Relaxed structures from a DFT study of an O vacancy near the interface of Al2O3 on Si(001)

They can include metastable forms and reference structures, such as a clean host or a free molecule. Learned potentials proposed many of the starting structures, and made any amorphous part.

A periodic cell (Al54H4O93Si104), relaxed in r2SCAN:
255
Lattice="10.8885 0 0 0 10.8885 0 0.0498 0.3116 31.9149" pbc="T T T"
O 1.434 4.231 0.06
O 4.011 7.092 0.11
Si 8.367 2.587 0.543
Si 0.233 5.298 0.53
Si 5.084 5.919 0.529
Si 5.997 10.436 0.486
Si 7.72 8.759 0.633
Si 10.685 0.445 0.659
Si 2.551 3.178 0.7
Si 3.023 8.257 0.715
Si 6.857 1.342 1.834
Si 1.371 6.961 1.815
Si 6.784 6.973 1.835
Si 9.551 4.172 1.873
Si 9.481 9.698 1.867
Si 1.414 1.542 1.956
Si 4.088 4.338 1.984
Si 4.3 9.682 1.992
Si 5.497 2.835 3.148
Si 2.823 0.149 3.229
Si 8.183 5.589 3.158
Si 0.012 8.313 3.169
Si 8.191 0.132 3.338
Si 10.878 2.853 3.315
Si 2.69 5.654 3.315
Si 5.523 8.267 3.367
Si 6.835 4.214 4.539
Si 1.396 9.67 4.547
Si 4.134 1.533 4.595
Si 1.361 4.241 4.643
Si 9.534 6.955 4.56
Si 9.546 1.498 4.675
Si 4.087 6.957 4.671
Si 6.862 9.639 4.7
Si 5.469 5.555 5.945
Si 0.048 0.122 5.959
Si 5.466 0.15 5.983
Si 2.747 2.867 5.967
Si 8.171 2.885 5.971
Si 10.883 5.605 5.97
Si 2.724 8.331 5.976
Si 8.219 8.277 6.014
Si 1.387 1.49 7.334
Si 6.826 1.514 7.342
Si 4.11 4.221 7.321
Si 9.532 4.236 7.339
Si 6.818 6.912 7.338
Si 1.373 6.959 7.334
Si 4.087 9.676 7.34
Si 9.582 9.665 7.337
Si 2.728 0.128 8.71
Si 8.206 0.142 8.682
Si 5.455 2.872 8.689
Si 10.89 2.85 8.687
Si 2.748 5.582 8.674
Si 8.178 5.574 8.716
Si 0.028 8.317 8.704
Si 5.448 8.291 8.687
Si 4.095 1.506 10.027
Si 1.371 4.225 10.024
Si 9.538 6.974 10.042
Si 6.833 9.663 10.024
Si 9.539 1.491 10.093
Si 6.82 4.205 10.072
Si 4.096 6.924 10.073
Si 1.366 9.658 10.094
Si 5.481 0.161 11.356
Si 2.713 2.839 11.372
Si 5.496 5.582 11.438
Si 10.902 5.61 11.366
Si 2.709 8.264 11.436
Si 8.182 8.32 11.417
Si 10.888 0.118 11.475
Si 8.148 2.838 11.459
Si 4.11 4.161 12.704
Si 9.524 4.288 12.711
Si 4.128 9.677 12.662
Si 6.794 1.442 12.842
Si 1.378 1.506 12.791
Si 1.323 6.909 12.823
Si 6.871 6.959 12.813
Si 9.499 9.647 12.856
Si 10.85 2.945 14.045
Si 2.764 5.486 14.046
Si 5.476 8.386 14.055
Si 2.786 10.96 14.059
Si 5.377 2.802 14.153
Si 8.257 5.61 14.202
Si 10.811 8.245 14.234
Si 8.133 10.99 14.274
Si 4.053 7.017 15.252
Si 1.412 4.154 15.44
Si 6.769 4.239 15.407
Si 1.359 9.681 15.406
Si 9.499 1.659 15.464
Si 4.037 1.402 15.565
Si 6.729 9.582 15.674
Si 9.537 6.894 15.799
Si 0.375 0.59 16.496
Si 2.133 2.227 16.643
Si 5.542 5.832 16.551
Si 2.604 8.166 16.675
Si 7.893 2.786 16.854
Si 0.497 5.756 16.874
Si 5.608 0.336 17.009
O 6.926 1.41 17.15
Si 7.841 8.046 17.116
O 1.535 7.003 17.196
O 6.703 6.748 17.467
H 4.75 5.209 17.638
O 3.562 8.756 17.82
H 10.84 0.238 17.868
O 2.302 2.327 18.288
O 0.446 4.99 18.328
O 7.938 3.13 18.459
O 8.201 8.76 18.511
O 5.484 0.354 18.679
Al 7.123 1.441 19.07
Al 1.246 3.593 19.313
Al 6.352 6.273 19.317
O 1.439 10.043 19.258
Al 1.744 0.83 19.419
O 2.667 4.723 19.51
Al 3.709 8.345 19.512
O 8.634 0.658 19.57
O 5.397 7.668 19.581
O 0.399 2.04 19.666
O 5.597 4.764 19.743
O 7.962 5.694 19.734
Al 1.251 6.035 19.844
O 2.236 7.514 20.001
Al 8.401 9.741 20.044
O 10.696 7.142 20.113
Al 7.393 3.938 20.231
Al 0.776 8.797 20.335
O 6.42 2.336 20.356
Al 4.852 11.02 20.448
O 3.158 0.941 20.454
Al 9.801 1.657 20.557
Al 4.052 4.504 20.567
Al 9.065 6.731 20.689
O 10.032 9.627 20.721
O 0.607 4.567 20.768
O 4.305 9.39 20.793
O 6.729 10.255 20.767
O 8.969 3.186 21.033
O 7.999 8.139 21.138
Al 5.988 8.501 21.189
O 4.162 3.106 21.63
O 5.994 6.728 21.848
O 10.581 0.936 21.95
O 3.39 5.514 21.975
O 1.259 9.234 22.034
O 5.056 0.827 22.12
Al 3.169 1.582 22.131
Al 5.827 2.548 22.143
O 6.876 4.128 22.054
O 9.076 5.726 22.143
Al 10.427 4.579 22.167
Al 10.518 10.036 22.454
O 1.775 2.718 22.554
O 7.368 1.693 22.844
Al 4.522 6.588 22.795
Al 6.696 10.898 22.799
Al 8.324 3.166 22.893
Al 2.21 4.458 22.87
O 6.268 9.081 22.934
Al 8.187 8.445 22.966
O 0.787 5.547 23.113
Al 7.093 5.651 23.106
O 9.982 8.281 23.152
O 8.418 10.243 23.189
O 2.51 0.297 23.324
O 10.098 3.199 23.311
O 3.917 8.157 23.253
Al 0.38 1.786 23.444
Al 2.436 9.198 23.351
Al 0.142 7.062 23.931
O 5.352 2.804 23.992
O 5.412 5.659 24.011
O 7.702 7.11 24.013
O 7.98 4.39 24.246
O 10.717 10.908 24.155
O 3.009 4.171 24.412
Al 5.022 9.197 24.391
O 1.492 8.068 24.491
O 5.816 10.858 24.517
Al 4.746 4.259 24.716
Al 9.136 10.547 24.812
Al 5.18 1.459 25.087
O 1.158 2.008 25.148
O 3.334 9.68 25.104
Al 2.284 0.431 25.154
O 10.309 6.213 25.327
Al 8.909 5.118 25.532
O 3.536 1.634 25.662
Al 7.442 7.687 25.687
O 5.759 8.264 25.709
O 8.551 9.104 25.668
Al 2.35 3.171 25.795
Al 2.132 8.528 26.122
O 8.615 0.665 26.186
O 1.399 10.311 26.417
O 4.513 4.354 26.492
O 7.763 6.092 26.458
O 5.938 2.055 26.574
O 1.862 4.897 26.554
O 9.904 4.245 26.756
O 3.519 7.412 26.78
Al 0.313 5.797 26.89
Al 3.399 5.698 27.053
O 0.887 7.569 27.129
Al 7.409 1.402 27.188
Al 5.185 8.089 27.439
Al 8.263 9.771 27.358
O 2.741 2.872 27.695
Al 4.758 2.877 27.666
O 7.34 8.295 27.695
Al 0.406 10.902 27.729
Al 9.705 3.036 27.977
O 9.963 9.742 27.958
O 8.006 2.68 28.19
Al 7.669 6.599 28.177
O 7.086 10.908 28.208
O 10.642 1.567 28.317
O 5.718 6.558 28.301
Al 10.711 8.15 28.428
O 4.723 9.413 28.414
O 9.518 6.881 28.478
O 0.55 5.24 28.661
O 4.454 1.359 28.755
Al 1.93 4.187 28.807
O 3.347 5.262 28.832
Al 2.723 1.543 28.927
O 1.804 10.951 28.928
O 5.638 3.785 28.952
Al 5.486 10.764 29.108
O 8.01 5.256 29.32
Al 5.026 5.402 29.41
Al 7.32 3.667 29.529
Al 9.867 5.438 29.608
O 9.941 3.545 29.683
O 1.679 2.707 29.876
O 0.588 8.574 29.87
Al 10.88 2.099 30.154
Al 1.404 9.946 30.358
O 5.715 10.938 30.835
O 0.39 0.443 31.013
O 5.513 5.544 31.044
O 7.538 3.176 31.155
O 10.312 6.039 31.171
H 8.187 8.688 31.165
H 3.421 2.86 31.544
O 2.598 9.632 31.52
O 9.783 1.998 31.883

A periodic cell (Al108H8O185Si208, charge +2), relaxed in HSE06:
509
Lattice="10.8885 10.8885 0 -10.8885 10.8885 0 0.0498 0.3116 31.9149" pbc="T T T"
O -1.141 12.573 0.002
O 1.433 4.235 0.061
O -6.868 7.091 0.11
O 4.028 7.076 0.139
O 1.434 15.111 0.083
Si -2.516 2.58 0.535
Si 0.223 5.289 0.531
Si -5.793 5.922 0.523
Si -4.887 10.433 0.498
Si 5.996 10.436 0.537
Si 5.096 5.908 0.573
Si -2.515 13.471 0.581
Si 0.242 16.184 0.558
Si -0.196 0.448 0.662
Si 2.544 3.186 0.72
Si 3.032 8.234 0.739
Si -7.857 8.253 0.712
Si -3.161 8.773 0.66
Si 7.718 8.77 0.671
Si -0.197 11.334 0.716
Si 2.549 14.065 0.736
Si -4.101 6.977 1.839
Si 1.366 6.951 1.821
Si 6.876 12.236 1.847
Si 1.383 17.853 1.821
Si -1.338 4.166 1.877
Si 6.79 6.977 1.864
Si -1.409 9.704 1.909
Si 9.488 9.711 1.886
Si -4.021 12.222 1.855
Si -1.329 15.065 1.898
Si 1.414 1.546 1.969
Si 4.086 4.334 2.01
Si -6.585 9.673 1.995
Si 4.296 9.667 2.019
Si 1.419 12.437 2.002
Si 4.102 15.236 1.986
Si -2.7 5.594 3.166
Si 0.024 8.313 3.189
Si -8.055 11.039 3.236
Si -5.38 13.721 3.167
Si 5.513 13.731 3.157
Si -2.696 16.485 3.183
Si 0.027 19.21 3.178
Si -0.009 2.856 3.328
Si 2.689 5.656 3.332
Si 2.834 11.037 3.259
Si -0.006 13.751 3.347
Si 2.706 16.551 3.321
Si -5.358 8.268 3.375
Si 5.53 8.267 3.395
Si -2.694 11.027 3.372
Si 8.205 11.033 3.358
Si -4.041 4.219 4.548
Si -1.346 6.956 4.568
Si -9.477 9.675 4.554
Si 1.408 9.671 4.566
Si -6.744 12.421 4.604
Si 4.152 12.43 4.604
Si -4.042 15.105 4.553
Si -1.337 17.854 4.568
Si -1.332 1.506 4.696
Si 1.364 4.242 4.655
Si -6.79 6.963 4.681
Si 4.091 6.958 4.689
Si -4.021 9.638 4.714
Si 6.875 9.648 4.711
Si -1.335 12.394 4.7
Si 1.378 15.142 4.652
Si 0.067 0.126 5.968
Si -2.708 2.897 5.988
Si 2.759 2.87 5.972
Si -5.404 5.562 5.953
Si 0.004 5.612 5.982
Si 5.483 5.56 5.957
Si -8.15 8.34 5.986
Si -2.655 8.281 6.023
Si 2.736 8.338 5.997
Si 8.24 8.289 6.018
Si -5.412 11.043 5.995
Si 0.063 11.016 5.974
Si 5.483 11.053 5.995
Si -2.707 13.785 5.991
Si 2.765 13.767 5.973
Si 0.015 16.509 5.978
Si 1.404 1.496 7.337
Si -1.345 4.247 7.349
Si 4.124 4.224 7.325
Si -4.055 6.919 7.341
Si 6.841 6.925 7.334
Si 1.383 6.966 7.345
Si -6.787 9.683 7.348
Si -1.293 9.671 7.343
Si 4.105 9.692 7.347
Si 9.603 9.67 7.343
Si -4.051 12.408 7.35
Si 1.407 12.391 7.334
Si -1.334 15.139 7.342
Si 4.126 15.119 7.327
Si 1.391 17.858 7.343
Si 6.84 12.413 7.358
Si 0.02 2.858 8.687
Si -2.696 5.59 8.724
Si 2.767 5.589 8.677
Si -5.42 8.3 8.691
Si 0.042 8.329 8.714
Si 5.478 8.31 8.682
Si -8.143 11.025 8.715
Si -2.664 11.041 8.689
Si 2.747 11.035 8.715
Si 8.23 11.038 8.688
Si -5.419 13.767 8.696
Si 0.028 13.755 8.689
Si 5.468 13.777 8.702
Si -2.685 16.481 8.714
Si 2.771 16.484 8.684
Si 0.051 19.215 8.713
Si 1.39 4.23 10.019
Si -1.34 6.99 10.049
Si -4.035 9.669 10.023
Si 6.862 9.67 10.03
Si -6.775 12.396 10.031
Si 4.111 12.407 10.038
Si 1.401 15.123 10.029
Si -1.322 17.868 10.048
Si -1.325 1.501 10.091
Si -4.055 4.226 10.076
Si -6.767 6.937 10.079
Si 4.127 6.941 10.054
Si -9.497 9.669 10.097
Si 1.383 9.682 10.091
Si -1.325 12.401 10.084
Si -4.043 15.111 10.056
Si 2.729 2.843 11.37
Si -2.721 2.853 11.444
Si 0.031 5.617 11.351
Si -8.143 8.287 11.439
Si -2.694 8.336 11.431
Si 2.75 8.29 11.408
Si 8.211 8.321 11.425
Si -5.381 11.055 11.354
Si 5.516 11.07 11.356
Si 2.737 13.743 11.392
Si -2.715 13.754 11.444
Si -5.362 16.489 11.418
Si 0.046 16.506 11.372
Si 0.027 0.131 11.475
Si -5.368 5.605 11.455
Si 0.017 11.034 11.474
Si 4.167 9.693 12.646
Si -1.358 4.3 12.69
Si -6.721 9.688 12.674
Si -6.749 15.068 12.666
Si 4.149 15.058 12.716
Si -1.334 15.182 12.711
Si 1.402 1.514 12.802
Si 1.356 6.94 12.766
Si -4.004 6.986 12.841
Si -1.388 9.695 12.846
Si 9.527 9.661 12.847
Si -4.068 12.362 12.812
Si 1.389 12.417 12.806
Si 6.822 12.363 12.841
Si -3.981 17.834 12.816
Si 1.369 17.809 12.811
Si -0.041 2.955 14.026
Si 2.787 5.507 13.98
Si 5.521 8.397 14.038
Si 2.836 10.987 14.038
Si 2.812 16.395 14.044
Si -5.385 8.428 14.108
Si -8.049 10.985 14.069
Si -5.481 13.725 14.117
Si -0.047 13.835 14.081
Si -2.606 5.612 14.194
Si -0.035 8.281 14.155
Si 5.435 13.729 14.188
Si -2.602 16.475 14.22
Si -0.033 19.149 14.204
Si 8.161 11.013 14.258
Si -2.754 11.052 14.277
Si 4.084 7.013 15.194
Si -6.763 6.983 15.28
Si 1.398 9.696 15.338
Si 1.422 4.195 15.366
Si -9.469 9.667 15.381
Si -4.05 15.037 15.428
Si 1.45 15.052 15.412
Si -1.373 1.663 15.47
Si -4.084 4.284 15.473
Si -1.406 12.557 15.53
Si 4.085 12.301 15.562
Si -6.817 12.371 15.557
Si -1.302 6.958 15.688
Si 6.78 9.602 15.656
Si -4.148 9.705 15.704
Si -1.291 17.802 15.761
Si 0.453 0.612 16.416
Si 5.641 5.847 16.43
Si 0.428 11.489 16.443
Si 2.139 2.301 16.586
Si 2.64 8.184 16.589
Si 2.168 13.126 16.599
Si 2.643 19.018 16.647
Si -5.211 5.944 16.663
Si 0.519 5.823 16.763
Si 0.53 16.647 16.839
Si 7.913 13.661 16.88
Si -2.936 8.137 17.01
Si 5.632 11.194 17.02
Si -2.974 13.638 17.026
O 1.577 7.037 17.131
Si 7.938 8.095 17.087
Si -5.319 11.341 17.089
O 6.933 12.284 17.191
O 1.564 17.882 17.215
O -4.054 6.944 17.309
O -4.082 17.667 17.345
O -3.949 12.296 17.492
H 4.947 5.329 17.656
H 0.1 0.309 17.831
O -7.335 8.736 17.821
O 3.58 8.775 17.754
H 4.933 16.241 17.792
H 0.103 11.157 17.851
O 0.466 5.064 18.221
O 2.166 2.392 18.251
O 2.293 13.197 18.263
O 0.46 15.886 18.302
O -2.4 8.813 18.367
O -2.755 14.323 18.444
O 8.235 8.759 18.539
O 7.978 13.938 18.514
O 5.547 11.167 18.731
O -5.718 11.328 18.726
Al -4.584 17.014 19.04
Al 7.136 12.291 19.07
Al 1.088 3.648 19.279
O 1.492 10.025 19.27
O -9.46 10.068 19.32
Al -9.324 11.777 19.308
Al 1.235 14.48 19.262
Al 3.669 8.29 19.407
Al 1.725 11.717 19.361
Al -3.882 11.869 19.397
O 5.371 7.521 19.454
Al -7.166 8.313 19.478
O 2.662 15.581 19.492
O 0.255 2.078 19.62
O -5.482 7.642 19.649
O -2.121 11.596 19.572
O 2.528 4.716 19.667
O 8.585 11.446 19.686
O 0.436 12.941 19.699
O -2.998 16.594 19.7
O -2.966 5.613 19.834
Al 1.141 6.065 19.766
O -5.369 15.651 19.767
Al 1.265 16.913 19.776
Al -2.269 9.715 19.88
O 5.556 15.555 19.871
O 2.213 7.494 19.965
O 2.261 18.39 20.041
Al -4.604 6.215 20.057
O -0.224 7.215 20.094
Al 8.505 9.661 20.108
Al -3.41 14.789 20.136
O -0.165 18.042 20.051
Al -3.471 3.839 20.242
Al 0.815 8.798 20.341
O -3.984 10.249 20.302
O -4.357 13.247 20.333
Al 4.744 11.008 20.418
Al -6.467 11.182 20.407
O 6.417 13.144 20.382
Al 0.84 19.658 20.355
O 3.106 11.794 20.476
O -8.018 12.02 20.504
Al -1.127 1.624 20.606
Al 3.995 4.589 20.603
O 0.264 4.681 20.587
Al -1.053 12.597 20.573
Al 3.989 15.274 20.573
Al -1.792 17.539 20.559
Al -1.795 6.658 20.694
O 4.367 9.312 20.667
O -6.602 9.484 20.674
O 0.605 15.474 20.731
O -0.771 9.652 20.756
Al 6.008 8.405 20.874
Al -4.869 8.803 20.95
O -0.773 20.491 20.86
O 6.753 10.06 21.033
O -1.967 3.097 21.093
O -2.865 8.13 21.059
O -1.847 14.154 21.084
O -2.775 18.957 21.092
O -6.751 14.049 21.639
O 4.123 13.907 21.667
O -4.772 6.565 21.813
O -5.697 11.699 21.933
O -0.251 0.961 21.969
O 3.451 5.671 22.046
O 6.006 7.049 22.005
O -0.325 11.862 21.991
O -4.007 15.079 22.033
O 3.423 16.322 21.98
O 1.301 9.235 22.056
O 5.056 11.652 22.082
Al -8.068 12.88 22.055
Al 5.819 13.397 22.148
Al -5.062 13.457 22.078
O 6.891 14.928 22.101
Al -0.473 15.437 22.115
O -1.758 16.692 22.122
O 1.427 20.124 22.094
Al -0.407 4.551 22.192
O -1.822 5.702 22.207
Al 3.113 12.43 22.16
O 1.553 3.2 22.379
Al -0.325 10.074 22.461
Al -0.136 20.976 22.496
O 1.744 13.57 22.586
O -4.669 9.201 22.708
Al 6.675 10.914 22.738
Al 4.645 17.311 22.764
Al -2.554 3.122 22.922
Al 4.554 6.755 22.885
Al -2.708 8.483 22.871
Al -4.208 11.004 22.884
O 7.398 12.505 22.897
O -3.521 12.648 22.858
Al -2.58 14.113 22.899
Al 2.226 15.292 22.89
Al -2.397 19.103 22.871
Al 2.216 4.731 22.959
Al -3.667 5.596 23.119
O 0.763 5.711 23.053
O 0.801 16.362 23.109
Al -3.816 16.547 23.141
O -6.855 7.961 23.229
O -0.92 8.357 23.167
O -2.541 10.267 23.23
O -0.706 19.144 23.231
O 8.06 9.903 23.328
O -8.766 11.818 23.288
O -0.805 3.198 23.357
O 4.035 8.369 23.381
Al -8.394 8.774 23.384
Al 2.415 9.26 23.401
O 2.546 11.144 23.414
O -0.82 14.129 23.357
Al 0.422 1.838 23.482
Al 0.319 12.719 23.489
O -3.246 7.188 23.944
O 5.401 5.69 24.014
Al 0.11 7.144 23.957
O 5.343 13.589 23.996
O -5.562 13.708 23.971
O 5.501 16.441 24.009
Al 0.182 17.797 23.992
O -3.21 18.042 23.992
Al -5.867 9.223 24.245
O -0.177 10.924 24.169
O 10.556 10.859 24.154
O -2.878 4.367 24.28
O -2.93 15.323 24.255
O 2.987 4.183 24.424
O 5.688 10.709 24.387
O 3.041 15.021 24.416
O 1.511 8.105 24.525
O -5.105 10.889 24.48
O -7.615 9.839 24.608
O 1.587 18.711 24.579
Al 4.779 15.071 24.727
Al -6.157 15.158 24.719
Al 4.788 9.231 24.776
Al 9.005 10.395 24.808
Al -1.758 10.527 24.835
Al -8.657 11.369 25.047
Al 5.115 12.247 25.074
Al -5.752 12.375 25.08
Al 2.152 11.352 25.245
O 1.128 12.936 25.174
O 1.06 2.056 25.265
O -0.564 6.223 25.327
O 3.228 9.731 25.36
O -0.589 17.018 25.364
Al -1.955 5.119 25.548
Al -3.485 7.712 25.639
O -5.172 8.333 25.631
O -7.4 12.517 25.641
Al -1.995 15.951 25.591
Al 7.452 7.661 25.707
O -2.34 9.091 25.693
O 3.491 12.493 25.683
Al 2.321 3.184 25.842
O 5.767 8.245 25.796
O 8.624 8.974 25.774
Al 2.361 14.075 25.828
Al 2.05 8.54 26.227
O 8.47 11.408 26.167
O -2.313 11.54 26.188
Al 2.022 19.299 26.226
O -3.13 6.121 26.399
O -9.412 10.224 26.363
O 1.237 10.33 26.468
O -6.384 15.249 26.494
O 4.5 15.188 26.492
O 1.874 15.795 26.546
O -3.136 16.967 26.476
O 1.862 4.92 26.563
O 5.881 12.819 26.567
O -4.983 12.939 26.57
O -0.978 4.261 26.77
O 3.507 7.417 26.824
O -1.011 15.082 26.805
O 3.494 18.317 26.766
Al 0.306 5.792 26.918
Al 0.299 16.611 26.942
Al 3.397 5.698 27.099
Al 3.422 16.577 27.071
O 0.837 7.571 27.174
Al 7.367 12.228 27.213
Al -3.513 12.276 27.2
O 0.819 18.397 27.183
Al -5.681 8.108 27.414
Al 8.263 9.74 27.412
Al -2.677 9.753 27.37
Al 5.219 8.059 27.563
O -3.638 8.272 27.653
Al -10.444 10.867 27.694
O 2.724 13.747 27.724
Al 4.733 13.708 27.677
O -8.142 13.775 27.712
Al -6.144 13.764 27.69
O 7.308 8.272 27.77
Al 0.326 10.874 27.845
Al -1.179 3.006 27.947
O -1.013 9.717 28.024
O -0.902 20.619 27.962
Al -3.251 6.571 28.132
O 7.999 13.548 28.126
Al -1.217 13.895 28.052
O -5.219 6.513 28.226
O -3.845 10.888 28.202
O -2.919 13.541 28.22
Al -3.228 17.457 28.218
O -0.244 1.534 28.269
O 5.709 6.513 28.349
O 7.088 10.882 28.285
O -6.185 9.413 28.385
O -0.301 12.428 28.406
O -1.418 6.866 28.48
Al -0.24 8.14 28.48
O 4.725 9.41 28.459
O -1.395 17.741 28.527
Al -0.22 19.017 28.488
O 0.54 5.239 28.675
O 0.542 16.078 28.682
O -6.454 12.238 28.76
O 4.426 12.221 28.782
O 3.346 16.134 28.838
Al 1.914 4.186 28.861
O 3.336 5.25 28.867
O -9.081 10.933 28.902
Al -8.181 12.428 28.931
O 5.635 14.636 28.935
Al 1.935 15.054 28.87
O 1.779 10.934 28.965
Al 2.697 12.411 28.964
O -5.27 14.654 28.981
Al -5.433 10.749 29.128
Al 5.478 10.755 29.18
O -2.908 5.223 29.265
O -2.888 16.105 29.335
Al 5.036 16.263 29.403
Al 5.01 5.371 29.472
Al 7.324 14.516 29.506
O -0.967 3.511 29.642
Al -1.054 5.409 29.604
Al -3.591 14.528 29.575
O -0.966 14.42 29.733
Al -1.035 16.295 29.656
O 1.653 2.686 29.871
O 0.553 8.598 29.886
O 1.665 13.576 29.905
O 0.598 19.46 29.881
Al -0.032 2.07 30.15
Al -0.025 12.979 30.232
Al -9.479 9.945 30.365
Al 1.397 9.938 30.413
O -5.176 10.922 30.841
O 5.702 10.948 30.887
O -10.493 11.324 31.009
O 5.522 16.45 31.024
O 0.405 11.326 31.073
O 7.559 14.049 31.131
O -5.37 16.411 31.087
O -0.595 5.998 31.161
H -2.674 8.708 31.198
H 8.181 8.704 31.201
O -3.347 14.044 31.19
O -0.562 16.919 31.19
O -8.277 9.623 31.508
O 2.615 9.591 31.525
H -7.491 13.762 31.549
H 3.398 13.736 31.571
O -1.093 1.996 31.865
